Relaxed structures: In0.0625Ga0.9375As/In0.375Ga0.625As on GaAs(001)

Each layer is strained to the substrate's lattice, and an alloy is one quasirandom cell.

A superlattice of the two layers (As48Ga37In11), relaxed in r2SCAN:
96
Lattice="7.9917 0 0 0 7.9917 0 0 0 35.0339" pbc="T T T"
Ga 3.996 4.037 0.735
Ga 0 4.051 0.685
In 0 7.937 0.667
Ga 3.996 7.937 0.703
As 1.986 4.03 2.133
As 6.005 4.03 2.133
As 2.079 7.965 2.198
As 5.913 7.965 2.198
Ga 2.007 2.014 3.544
Ga 5.984 2.014 3.544
Ga 2.007 5.984 3.6
Ga 5.984 5.984 3.6
As 0 1.998 4.959
As 3.996 2.011 4.973
As 0 5.996 4.996
As 3.996 5.983 5.011
Ga 0 0.008 6.397
Ga 3.996 0.008 6.397
Ga 0 3.99 6.396
Ga 3.996 3.989 6.394
As 1.997 0.005 7.816
As 5.995 0.005 7.816
As 2.011 3.993 7.798
As 5.981 3.993 7.798
Ga 2.011 2.01 9.218
Ga 5.981 2.01 9.218
Ga 2.011 5.984 9.218
Ga 5.981 5.984 9.218
As 0 2.084 10.588
As 0 5.911 10.598
As 3.996 1.988 10.655
As 3.996 6.006 10.664
In 0 0.008 12.115
Ga 3.996 0.008 12.106
Ga 0 3.99 12.09
Ga 3.996 3.99 12.056
As 2.019 3.984 13.493
As 5.972 3.984 13.493
As 2.094 0.015 13.622
As 5.897 0.015 13.622
Ga 2.034 5.958 14.937
Ga 5.957 5.958 14.937
Ga 2.036 2.038 14.994
Ga 5.956 2.038 14.994
As 0 5.923 16.276
As 0 2.085 16.357
As 3.996 5.965 16.389
As 3.996 2.015 16.473
Ga 0 4.045 17.808
Ga 3.996 7.944 17.829
Ga 3.996 4.03 17.86
In 0 7.963 17.867
As 1.988 4.084 19.242
As 6.003 4.084 19.242
As 2.114 7.894 19.358
As 5.877 7.894 19.358
In 2.039 2.031 20.822
In 5.953 2.031 20.822
Ga 2.034 5.95 20.813
Ga 5.958 5.95 20.813
As 0 5.985 22.176
As 3.996 5.883 22.301
As 0 1.983 22.371
As 3.996 2.102 22.495
In 0 4.036 23.904
Ga 3.996 4.039 23.918
In 0 7.928 23.91
In 3.996 7.943 23.911
As 2.098 4.016 25.439
As 5.894 4.016 25.439
As 1.997 7.982 25.553
As 5.994 7.982 25.553
Ga 2.031 2.035 26.897
Ga 5.96 2.035 26.897
Ga 2.031 5.965 26.897
Ga 5.96 5.965 26.897
As 0 5.892 28.233
As 0 2.111 28.273
As 3.996 5.999 28.338
As 3.996 1.989 28.379
Ga 0 4.032 29.776
Ga 3.996 4.022 29.752
In 0 7.973 29.764
Ga 3.996 7.958 29.797
As 2.018 4.076 31.171
As 5.974 4.076 31.171
As 2.086 7.903 31.294
As 5.906 7.903 31.294
Ga 2.039 5.947 32.737
Ga 5.953 5.947 32.737
In 2.043 2.035 32.763
In 5.948 2.035 32.763
As 0 5.894 34.103
As 3.996 5.964 34.241
As 0 2.101 34.311
As 3.996 2.005 34.447
